Relaxed structures from a DFT study of Ni on Rh's site at the 1/2⟨110⟩ 60° dislocation in Rh (Fm-3m)

They can include metastable forms and reference structures, such as a clean host or a free molecule. Learned potentials proposed many of the starting structures, and made any amorphous part.

The defect in the dipole's cell (NiRh629), relaxed in PBEsol with the first 417 atoms held:
630
Lattice="40.6923 0 -0.6684 1.2043 26.2167 0.6924 0 0 8.0214" pbc="T T T"
Rh 19.523 1.009 -0.283
Rh 39.639 9.877 -0.299
Rh 29.058 0.848 -0.168
Rh 24.29 0.858 -0.246
Rh 25.884 3.016 -0.175
Rh 21.156 3.115 -0.21
Rh 22.783 5.244 -0.15
Rh 38.204 7.618 -0.202
Rh 35.098 9.699 -0.171
Rh 36.579 11.949 -0.233
Rh 33.828 0.95 -0.06
Rh 30.61 3.037 -0.112
Rh 35.337 3.162 -0.056
Rh 27.461 5.187 -0.125
Rh 32.133 5.243 -0.098
Rh 36.815 5.379 -0.078
Rh 33.62 7.463 -0.122
Rh 38.6 1.124 0.007
Rh 40.088 3.338 0.003
Rh 2.021 7.829 0.24
Rh 33.509 24.956 0.602
Rh 0.868 5.543 0.703
Rh 35.343 20.712 0.672
Rh 36.815 22.917 0.705
Rh 38.303 25.131 0.701
Rh 2.701 1.299 0.774
Rh 40.088 20.876 0.786
Rh 41.566 23.092 0.764
Rh 7.524 1.367 0.937
Rh 4.237 3.482 0.891
Rh 40.325 14.306 0.942
Rh 38.699 18.637 0.91
Rh 17.13 1.117 1.041
Rh 12.33 1.321 1.006
Rh 9.119 3.534 1.036
Rh 40.47 7.722 1.049
Rh 38.845 12.043 1.031
Rh 37.264 16.377 1.008
Rh 26.672 0.838 1.121
Rh 21.91 0.917 1.071
Rh 23.523 3.05 1.142
Rh 18.78 3.206 1.115
Rh 13.991 3.427 1.091
Rh 5.761 5.64 1.101
Rh 37.373 9.78 1.11
Rh 35.793 14.118 1.095
Rh 31.446 0.884 1.229
Rh 28.246 3.013 1.191
Rh 25.124 5.201 1.198
Rh 29.797 5.202 1.227
Rh 20.435 5.313 1.179
Rh 34.471 5.305 1.249
Rh 15.682 5.508 1.171
Rh 10.679 5.668 1.161
Rh 31.317 7.41 1.23
Rh 35.918 7.533 1.186
Rh 13.092 7.872 1.235
Rh 32.817 9.634 1.207
Rh 34.31 11.87 1.167
Rh 36.211 1.033 1.312
Rh 32.972 3.09 1.255
Rh 37.709 3.246 1.306
Rh 39.172 5.462 1.281
Rh 8.712 7.89 1.279
Rh 14.644 9.988 1.295
Rh 10.167 10.113 1.344
Rh 4.257 7.856 1.431
Rh 5.706 10.07 1.444
Rh 7.198 12.293 1.428
Rh 11.697 12.292 1.371
Rh 8.709 14.504 1.432
Rh 2.382 25.305 1.436
Rh 2.685 12.212 1.54
Rh 4.172 14.444 1.496
Rh 1.112 16.556 1.548
Rh 5.676 16.668 1.478
Rh 10.244 16.691 1.451
Rh 2.59 18.792 1.498
Rh 7.199 18.879 1.478
Rh 11.812 18.861 1.483
Rh 4.077 21.012 1.474
Rh 13.427 21.012 1.526
Rh 8.749 21.069 1.501
Rh 5.6 23.218 1.488
Rh 7.151 25.407 1.544
Rh 1.209 9.975 1.613
Rh 15.054 23.141 1.586
Rh 10.326 23.24 1.551
Rh 11.919 25.398 1.622
Rh 16.687 25.248 1.658
Rh 31.1 24.913 1.846
Rh 34.413 22.821 1.972
Rh 35.906 25.035 1.999
Rh 0.304 1.219 2.051
Rh 1.797 3.434 2.077
Rh 37.731 20.793 2.1
Rh 39.194 23.009 2.075
Rh 40.692 25.222 2.07
Rh 5.11 1.342 2.204
Rh 40.986 18.722 2.196
Rh 9.931 1.367 2.315
Rh 6.673 3.512 2.323
Rh 3.327 5.594 2.303
Rh 41.111 12.137 2.288
Rh 39.531 16.474 2.272
Rh 36.434 18.532 2.334
Rh 24.29 0.858 2.428
Rh 19.523 1.009 2.391
Rh 14.732 1.227 2.363
Rh 16.392 3.313 2.441
Rh 11.568 3.517 2.406
Rh 39.639 9.877 2.374
Rh 36.579 11.949 2.441
Rh 38.059 14.212 2.351
Rh 35.003 16.28 2.438
Rh 29.058 0.848 2.506
Rh 25.884 3.016 2.499
Rh 21.156 3.115 2.464
Rh 22.783 5.244 2.524
Rh 27.461 5.187 2.549
Rh 18.073 5.403 2.511
Rh 13.223 5.612 2.504
Rh 8.193 5.663 2.482
Rh 38.204 7.618 2.472
Rh 35.098 9.699 2.502
Rh 33.828 0.95 2.613
Rh 30.61 3.037 2.562
Rh 35.337 3.162 2.617
Rh 32.133 5.243 2.576
Rh 36.815 5.379 2.596
Rh 33.62 7.463 2.552
Rh 15.296 7.746 2.563
Rh 10.905 7.923 2.589
Rh 38.6 1.124 2.681
Rh 40.088 3.338 2.677
Rh 6.492 7.859 2.666
Rh 7.936 10.096 2.723
Rh 12.404 10.082 2.652
Rh 9.446 12.31 2.731
Rh 4.946 12.263 2.812
Rh 6.442 14.485 2.795
Rh 10.978 14.492 2.751
Rh 3.393 16.621 2.843
Rh 7.96 16.694 2.798
Rh 12.528 16.655 2.783
Rh 4.893 18.845 2.82
Rh 9.506 18.885 2.816
Rh 1.739 20.95 2.801
Rh 6.413 21.054 2.822
Rh 3.238 23.165 2.794
Rh 4.764 25.371 2.82
Rh 2.021 7.829 2.913
Rh 3.464 10.04 2.855
Rh 1.901 14.385 2.884
Rh 11.086 21.055 2.852
Rh 7.963 23.243 2.859
Rh 12.687 23.206 2.908
Rh 9.538 25.418 2.928
Rh 14.3 25.339 2.979
Rh 35.343 20.712 3.346
Rh 33.509 24.956 3.276
Rh 2.701 1.299 3.447
Rh 0.868 5.543 3.376
Rh 36.815 22.917 3.379
Rh 41.566 23.092 3.438
Rh 38.303 25.131 3.375
Rh 40.088 20.876 3.459
Rh 7.524 1.367 3.611
Rh 4.237 3.482 3.565
Rh 40.325 14.306 3.616
Rh 38.699 18.637 3.584
Rh 21.91 0.917 3.744
Rh 17.13 1.117 3.714
Rh 12.33 1.321 3.679
Rh 9.119 3.534 3.71
Rh 40.47 7.722 3.722
Rh 38.845 12.043 3.705
Rh 37.264 16.377 3.682
Rh 26.672 0.838 3.795
Rh 23.523 3.05 3.816
Rh 18.78 3.206 3.788
Rh 13.991 3.427 3.765
Rh 15.682 5.508 3.845
Rh 5.761 5.64 3.775
Rh 10.679 5.668 3.835
Rh 37.373 9.78 3.784
Rh 34.31 11.87 3.84
Rh 35.793 14.118 3.769
Rh 31.446 0.884 3.903
Rh 28.247 3.013 3.864
Rh 32.972 3.09 3.929
Rh 25.124 5.201 3.871
Rh 29.797 5.202 3.901
Rh 20.435 5.313 3.852
Rh 34.471 5.305 3.923
Rh 31.317 7.41 3.904
Rh 35.918 7.533 3.86
Rh 13.092 7.872 3.909
Rh 32.817 9.634 3.881
Rh 36.211 1.033 3.985
Rh 37.709 3.246 3.98
Rh 39.172 5.462 3.955
Rh 8.712 7.89 3.953
Rh 14.644 9.988 3.969
Rh 10.167 10.113 4.018
Rh 11.697 12.292 4.044
Rh 4.257 7.856 4.105
Rh 5.706 10.07 4.117
Rh 7.198 12.293 4.102
Rh 8.709 14.504 4.106
Rh 10.244 16.691 4.125
Rh 4.077 21.012 4.148
Rh 2.382 25.305 4.11
Rh 2.685 12.212 4.213
Rh 4.172 14.444 4.17
Rh 1.112 16.556 4.222
Rh 5.676 16.668 4.152
Rh 2.59 18.792 4.172
Rh 7.199 18.879 4.152
Rh 11.812 18.861 4.156
Rh 13.427 21.012 4.2
Rh 8.749 21.069 4.175
Rh 5.6 23.218 4.161
Rh 10.326 23.24 4.225
Rh 7.151 25.407 4.217
Rh 1.209 9.975 4.286
Rh 15.054 23.141 4.26
Rh 16.687 25.248 4.332
Rh 11.919 25.398 4.295
Rh 31.1 24.913 4.519
Rh 34.413 22.821 4.646
Rh 0.304 1.219 4.725
Rh 39.194 23.009 4.749
Rh 35.906 25.035 4.672
Rh 40.692 25.222 4.744
Rh 1.797 3.434 4.751
Rh 37.731 20.793 4.774
Rh 5.11 1.342 4.877
Rh 39.531 16.474 4.946
Rh 40.986 18.722 4.87
Rh 14.732 1.227 5.036
Rh 9.931 1.367 4.989
Rh 6.672 3.512 4.996
Rh 3.327 5.594 4.977
Rh 39.639 9.877 5.048
Rh 41.111 12.137 4.962
Rh 38.059 14.212 5.025
Rh 36.434 18.532 5.008
Rh 24.29 0.858 5.102
Rh 19.523 1.009 5.065
Rh 21.156 3.115 5.138
Rh 16.392 3.313 5.115
Rh 11.568 3.517 5.079
Rh 38.204 7.618 5.146
Rh 36.579 11.949 5.114
Rh 35.003 16.28 5.112
Rh 29.058 0.848 5.18
Rh 25.884 3.016 5.173
Rh 30.61 3.037 5.236
Rh 22.783 5.244 5.198
Rh 27.461 5.187 5.223
Rh 32.133 5.243 5.25
Rh 18.073 5.403 5.184
Rh 13.223 5.612 5.177
Rh 8.193 5.663 5.156
Rh 33.62 7.463 5.226
Rh 15.296 7.746 5.237
Rh 35.098 9.699 5.176
Rh 33.828 0.95 5.287
Rh 35.337 3.162 5.291
Rh 40.088 3.338 5.35
Rh 36.815 5.379 5.27
Rh 6.492 7.859 5.34
Rh 10.905 7.923 5.263
Rh 12.404 10.082 5.325
Rh 38.6 1.124 5.354
Rh 7.936 10.096 5.397
Rh 9.446 12.31 5.404
Rh 10.978 14.492 5.425
Rh 3.464 10.04 5.529
Rh 4.946 12.263 5.486
Rh 6.442 14.485 5.469
Rh 3.393 16.621 5.517
Rh 7.96 16.694 5.472
Rh 12.528 16.655 5.456
Rh 4.893 18.845 5.494
Rh 9.506 18.885 5.49
Rh 1.739 20.95 5.475
Rh 6.413 21.054 5.496
Rh 11.086 21.055 5.526
Rh 3.238 23.165 5.468
Rh 7.963 23.243 5.533
Rh 4.764 25.371 5.494
Rh 2.021 7.829 5.587
Rh 1.901 14.385 5.557
Rh 12.687 23.206 5.582
Rh 9.538 25.418 5.602
Rh 14.3 25.339 5.653
Rh 33.509 24.956 5.95
Rh 0.868 5.543 6.05
Rh 35.343 20.712 6.02
Rh 38.303 25.131 6.049
Rh 2.701 1.299 6.121
Rh 40.088 20.876 6.133
Rh 36.815 22.917 6.052
Rh 41.566 23.092 6.112
Rh 4.237 3.482 6.239
Rh 7.524 1.367 6.284
Rh 40.325 14.306 6.29
Rh 38.699 18.637 6.258
Rh 21.91 0.917 6.418
Rh 17.13 1.117 6.388
Rh 12.33 1.321 6.353
Rh 13.991 3.427 6.438
Rh 9.119 3.534 6.383
Rh 5.761 5.64 6.449
Rh 40.47 7.722 6.396
Rh 38.845 12.043 6.378
Rh 35.793 14.118 6.442
Rh 37.264 16.377 6.356
Rh 26.672 0.838 6.469
Rh 23.523 3.05 6.489
Rh 28.247 3.013 6.538
Rh 18.78 3.206 6.462
Rh 25.124 5.201 6.545
Rh 20.435 5.313 6.526
Rh 15.682 5.508 6.518
Rh 10.679 5.668 6.509
Rh 35.918 7.533 6.533
Rh 37.373 9.78 6.457
Rh 34.31 11.87 6.514
Rh 31.446 0.884 6.576
Rh 32.972 3.09 6.603
Rh 29.797 5.202 6.575
Rh 34.471 5.305 6.596
Rh 39.172 5.462 6.629
Rh 31.317 7.41 6.577
Rh 8.712 7.89 6.627
Rh 13.092 7.872 6.583
Rh 32.817 9.634 6.554
Rh 14.644 9.988 6.643
Rh 36.211 1.033 6.659
Rh 37.709 3.246 6.654
Rh 10.167 10.113 6.691
Rh 11.697 12.292 6.718
Rh 4.257 7.856 6.778
Rh 5.706 10.071 6.791
Rh 7.198 12.293 6.775
Rh 4.172 14.444 6.843
Rh 8.709 14.504 6.78
Rh 5.676 16.668 6.826
Rh 10.244 16.691 6.799
Rh 2.59 18.792 6.846
Rh 7.199 18.879 6.826
Rh 11.812 18.861 6.83
Rh 4.077 21.012 6.821
Rh 8.749 21.069 6.848
Rh 5.6 23.218 6.835
Rh 2.382 25.305 6.784
Rh 2.685 12.212 6.887
Rh 1.112 16.556 6.895
Rh 13.427 21.012 6.874
Rh 15.054 23.141 6.934
Rh 10.326 23.24 6.898
Rh 7.151 25.407 6.891
Rh 1.209 9.975 6.96
Rh 16.687 25.248 7.006
Rh 11.919 25.398 6.969
Rh 31.1 24.913 7.193
Rh 34.413 22.821 7.319
Rh 35.906 25.035 7.346
Rh 0.304 1.219 7.398
Rh 1.797 3.434 7.424
Rh 37.731 20.793 7.447
Rh 39.194 23.009 7.422
Rh 40.692 25.222 7.417
Rh 40.986 18.722 7.544
Rh 5.11 1.342 7.551
Rh 41.111 12.137 7.635
Rh 39.531 16.474 7.62
Rh 14.732 1.227 7.71
Rh 9.931 1.367 7.662
Rh 6.672 3.512 7.67
Rh 3.327 5.594 7.651
Rh 38.059 14.212 7.698
Rh 36.434 18.532 7.681
Rh 16.392 3.313 7.788
Rh 11.568 3.517 7.753
Rh 8.193 5.663 7.829
Rh 35.003 16.28 7.785
Rh 18.073 5.403 7.858
Rh 13.223 5.612 7.851
Rh 15.296 7.746 7.911
Rh 10.905 7.924 7.936
Rh 6.492 7.859 8.014
Rh 12.404 10.082 7.999
Rh 7.936 10.096 8.07
Rh 9.446 12.31 8.078
Rh 6.442 14.485 8.143
Rh 10.978 14.492 8.1
Rh 7.96 16.694 8.146
Rh 12.528 16.655 8.131
Rh 1.739 20.95 8.149
Rh 3.238 23.165 8.142
Rh 3.464 10.04 8.202
Rh 4.946 12.263 8.16
Rh 1.901 14.385 8.232
Rh 3.393 16.621 8.191
Rh 4.893 18.845 8.168
Rh 9.506 18.885 8.164
Rh 6.413 21.054 8.171
Rh 11.086 21.055 8.2
Rh 7.963 23.243 8.207
Rh 4.764 25.371 8.168
Rh 12.687 23.206 8.256
Rh 14.3 25.339 8.327
Rh 9.538 25.418 8.276
Rh 33.525 14.043 -0.162
Rh 24.398 7.395 -0.107
Rh 29.011 7.378 -0.102
Rh 19.806 7.526 -0.114
Rh 25.966 9.565 -0.075
Rh 30.534 9.588 -0.102
Rh 21.406 9.666 -0.066
Rh 27.501 11.752 -0.056
Rh 32.038 11.812 -0.12
Rh 29.01 13.963 -0.05
Rh 22.966 11.814 -0.028
Rh 24.508 13.979 -0.004
Rh 26.019 16.138 0.021
Rh 23.128 18.37 0.14
Rh 27.491 18.366 0.096
Rh 25.535 20.58 0.218
Rh 30.448 20.614 0.277
Rh 27.093 22.719 0.342
Rh 22.222 22.824 0.288
Rh 23.881 24.931 0.372
Rh 28.686 24.888 0.44
Rh 31.973 22.772 0.486
Rh 34.188 18.426 1.138
Rh 22.097 7.447 1.226
Rh 26.704 7.372 1.234
Rh 17.535 7.624 1.223
Rh 31.263 13.993 1.239
Rh 32.742 16.215 1.197
Rh 23.683 9.6 1.266
Rh 28.25 9.562 1.252
Rh 19.14 9.757 1.275
Rh 25.231 11.77 1.293
Rh 29.768 11.772 1.255
Rh 20.702 11.897 1.32
Rh 16.199 12.118 1.341
Rh 26.759 13.947 1.32
Rh 28.261 16.159 1.322
Rh 22.266 14.034 1.358
Rh 17.769 14.254 1.383
Rh 13.25 14.443 1.403
Rh 23.807 16.169 1.394
Rh 19.339 16.386 1.425
Rh 14.81 16.589 1.443
Rh 29.713 18.396 1.384
Rh 25.305 18.322 1.462
Rh 20.923 18.509 1.49
Rh 16.41 18.731 1.491
Rh 22.981 20.631 1.547
Rh 18.138 20.852 1.541
Rh 28.016 20.59 1.571
Rh 24.643 22.73 1.646
Rh 19.82 22.941 1.611
Rh 32.883 20.66 1.748
Rh 29.537 22.742 1.729
Rh 26.279 24.886 1.736
Rh 21.48 25.026 1.689
Rh 33.524 14.043 2.511
Rh 24.399 7.397 2.567
Rh 29.011 7.377 2.571
Rh 19.806 7.525 2.561
Rh 25.963 9.574 2.598
Rh 30.534 9.588 2.571
Rh 21.406 9.667 2.607
Rh 16.886 9.868 2.619
Rh 22.965 11.812 2.647
Rh 27.501 11.752 2.617
Rh 32.038 11.812 2.554
Rh 29.01 13.963 2.623
Rh 30.49 16.186 2.61
Rh 31.948 18.397 2.62
Rh 18.448 12.002 2.667
Rh 13.95 12.223 2.691
Rh 24.515 13.962 2.679
Rh 20.017 14.139 2.71
Rh 15.515 14.361 2.73
Rh 26.041 16.137 2.709
Rh 21.572 16.268 2.757
Rh 17.087 16.498 2.775
Rh 23.123 18.375 2.819
Rh 27.495 18.363 2.773
Rh 18.683 18.631 2.829
Rh 14.117 18.807 2.824
Rh 25.529 20.579 2.892
Rh 20.526 20.746 2.882
Rh 15.776 20.942 2.872
Rh 17.431 23.05 2.936
Rh 30.448 20.614 2.951
Rh 27.09 22.718 3.016
Rh 22.227 22.817 2.962
Rh 23.881 24.929 3.046
Rh 19.082 25.138 3.01
Rh 28.685 24.888 3.113
Rh 31.973 22.772 3.159
Rh 34.188 18.426 3.811
Rh 22.097 7.447 3.9
Rh 26.704 7.372 3.907
Rh 17.535 7.624 3.897
Rh 23.683 9.599 3.941
Rh 28.25 9.562 3.925
Rh 19.14 9.757 3.948
Rh 29.768 11.772 3.929
Rh 31.263 13.993 3.912
Rh 32.742 16.215 3.87
Rh 25.232 11.766 3.974
Rh 20.702 11.896 3.994
Rh 16.199 12.118 4.015
Rh 26.761 13.946 3.994
Rh 22.266 14.032 4.035
Rh 28.262 16.16 4.011
Rh 17.769 14.254 4.058
Rh 13.249 14.443 4.076
Rh 23.809 16.165 4.08
Rh 19.339 16.387 4.111
Rh 14.81 16.589 4.116
Rh 25.304 18.322 4.139
Rh 29.713 18.396 4.061
Rh 20.926 18.509 4.165
Rh 16.41 18.731 4.164
Rh 22.976 20.624 4.231
Rh 28.016 20.59 4.244
Rh 18.138 20.852 4.215
Rh 24.642 22.727 4.322
Rh 19.82 22.941 4.284
Rh 32.883 20.66 4.422
Rh 29.537 22.742 4.402
Rh 26.278 24.886 4.409
Rh 21.481 25.026 4.362
Rh 24.398 7.395 5.24
Rh 29.011 7.378 5.245
Rh 19.806 7.525 5.235
Rh 30.534 9.588 5.245
Rh 32.038 11.812 5.228
Rh 33.524 14.043 5.185
Rh 25.966 9.565 5.271
Rh 21.406 9.666 5.281
Rh 16.887 9.869 5.294
Rh 22.965 11.812 5.322
Rh 27.501 11.752 5.292
Rh 18.448 12.002 5.34
Rh 29.01 13.963 5.297
Rh 30.5 16.185 5.282
Rh 31.951 18.398 5.294
Rh 13.95 12.223 5.365
Rh 24.511 13.967 5.358
Rh 20.019 14.141 5.384
Rh 15.514 14.36 5.404
Rh 26.019 16.137 5.397
Rh 21.593 16.263 5.442
Rh 17.078 16.499 5.449
Rh 23.134 18.354 5.505
Rh 27.491 18.365 5.45
Rh 18.683 18.631 5.502
Rh 14.116 18.808 5.498
Rh 15.776 20.942 5.546
Rh 25.536 20.579 5.568
Rh 30.448 20.614 5.624
Rh 20.527 20.745 5.556
Rh 22.221 22.823 5.636
Rh 17.431 23.049 5.61
Rh 27.092 22.719 5.69
Rh 23.881 24.931 5.719
Rh 19.081 25.139 5.684
Rh 31.973 22.772 5.833
Rh 28.686 24.888 5.787
Rh 32.743 16.215 6.544
Rh 34.188 18.426 6.485
Rh 22.097 7.447 6.574
Rh 26.704 7.372 6.581
Rh 17.535 7.624 6.571
Rh 23.683 9.601 6.614
Rh 28.25 9.562 6.599
Rh 19.143 9.764 6.623
Rh 25.232 11.763 6.646
Rh 29.768 11.771 6.602
Rh 31.263 13.993 6.586
Rh 20.706 11.904 6.668
Rh 16.199 12.118 6.689
Rh 26.76 13.945 6.668
Rh 22.273 14.043 6.707
Rh 17.77 14.255 6.731
Ni 23.804 16.161 6.748
Rh 28.265 16.161 6.678
Rh 29.712 18.396 6.733
Rh 13.249 14.443 6.75
Rh 19.334 16.386 6.779
Rh 14.809 16.589 6.79
Rh 25.285 18.306 6.81
Rh 20.924 18.507 6.837
Rh 16.409 18.73 6.838
Rh 22.991 20.632 6.897
Rh 28.017 20.592 6.918
Rh 18.138 20.852 6.889
Rh 24.645 22.732 6.994
Rh 19.82 22.941 6.958
Rh 21.48 25.027 7.036
Rh 32.883 20.66 7.096
Rh 29.539 22.743 7.076
Rh 26.279 24.887 7.083
Rh 16.887 9.868 7.967
Rh 18.448 12.002 8.014
Rh 13.95 12.223 8.038
Rh 30.5 16.185 7.956
Rh 31.95 18.398 7.968
Rh 20.019 14.141 8.056
Rh 15.514 14.36 8.078
Rh 21.594 16.265 8.09
Rh 17.078 16.499 8.123
Rh 18.682 18.631 8.176
Rh 14.117 18.808 8.172
Rh 20.528 20.745 8.229
Rh 15.776 20.942 8.22
Rh 17.431 23.049 8.284
Rh 19.081 25.138 8.358
